Relaxed surfaces of CaHfO3 (R-3)

Miller indices refer to the conventional cell with roughly a = 5.5 Å, c = 15.2 Å. A slab's termination, or an adsorbate's site, needn't be the most stable one. Unless it was free, the lattice is the bulk crystal's, which may come from another functional.

A (0001) slab with F added as an adsorbate (4 Ca, 1 F, 4 Hf and 12 O atoms, net moment 1 μB), relaxed in r2SCAN with the first 11 atoms held:
21
Lattice="5.5408 0 0 -2.7704 4.7985 0 0 0 24.3012" pbc="T T F"
Ca 0 0 6.594
O 2.087 0.048 7.187
O 4.456 1.784 7.187
O 1.768 2.967 7.187
Hf 0 3.199 8.16
Hf 2.77 1.599 8.469
O 0.979 1.84 9.491
O -1.666 3.031 9.491
O 0.687 4.726 9.491
Ca 0 0 10.481
Ca 0 3.199 11.32
O 4.532 1.297 12.186
O 1.597 0.14 12.309
O 2.103 3.321 12.257
Hf 2.809 1.581 13.151
Hf 2.706 4.788 13.723
O 0.84 1.892 14.026
O 3.579 0.152 14.464
O 3.435 3.083 14.526
Ca -0.154 3.192 15.466
F 0.402 0.755 15.849

A (0001) slab with F added as an adsorbate (4 Ca, 1 F, 4 Hf and 12 O atoms, net moment 1 μB), relaxed in r2SCAN with the first 11 atoms held:
21
Lattice="5.5408 0 0 -2.7704 4.7985 0 0 0 24.3012" pbc="T T F"
Ca 0 0 6.594
O 2.087 0.048 7.187
O 4.456 1.784 7.187
O 1.768 2.967 7.187
Hf 0 3.199 8.16
Hf 2.77 1.599 8.469
O 0.979 1.84 9.491
O -1.666 3.031 9.491
O 0.687 4.726 9.491
Ca 0 0 10.481
Ca 0 3.199 11.32
O 4.56 1.308 12.2
O 2.093 3.317 12.24
O 1.604 0.128 12.34
Hf 2.81 1.595 13.13
Hf 2.727 4.762 13.725
O 0.797 1.884 14.164
O 3.651 0.207 14.487
O 3.403 3.01 14.477
Ca -0.277 3.448 15.471
F 0.901 0.327 15.794

A (0001) slab with F added as an adsorbate (4 Ca, 1 F, 4 Hf and 12 O atoms, net moment 1 μB), relaxed in r2SCAN with the first 11 atoms held:
21
Lattice="5.5408 0 0 -2.7704 4.7985 0 0 0 24.3012" pbc="T T F"
Ca 0 0 6.594
O 2.087 0.048 7.187
O 4.456 1.784 7.187
O 1.768 2.967 7.187
Hf 0 3.199 8.16
Hf 2.77 1.599 8.469
O 0.979 1.84 9.491
O -1.666 3.031 9.491
O 0.687 4.726 9.491
Ca 0 0 10.481
Ca 0 3.199 11.32
O 2.137 3.282 12.243
O 1.66 0.203 12.254
O 4.562 1.3 12.302
Hf 2.774 1.665 13.272
Hf -2.653 4.794 13.633
O 3.681 0.002 14.387
O 3.584 3.12 14.522
O 1.1 1.462 14.561
Ca 0.024 3.108 15.63
F 1.166 4.687 16.578

A (0001) slab (4 Ca, 4 Hf and 12 O atoms), relaxed in r2SCAN with the first 11 atoms held:
20
Lattice="5.5408 0 0 -2.7704 4.7985 0 0 0 24.3012" pbc="T T F"
Ca 0 0 6.594
O 2.087 0.048 7.187
O 4.456 1.784 7.187
O 1.768 2.967 7.187
Hf 0 3.199 8.16
Hf 2.77 1.599 8.469
O 0.979 1.84 9.491
O -1.666 3.031 9.491
O 0.687 4.726 9.491
Ca 0 0 10.481
Ca 0 3.199 11.32
O 1.665 0.169 12.309
O 4.562 1.359 12.308
O 2.083 3.273 12.309
Hf 2.77 1.6 13.332
Hf 0 0 13.64
O 3.773 0.234 14.613
O 1.085 1.416 14.613
O 3.453 3.153 14.614
Ca 0 3.2 15.207
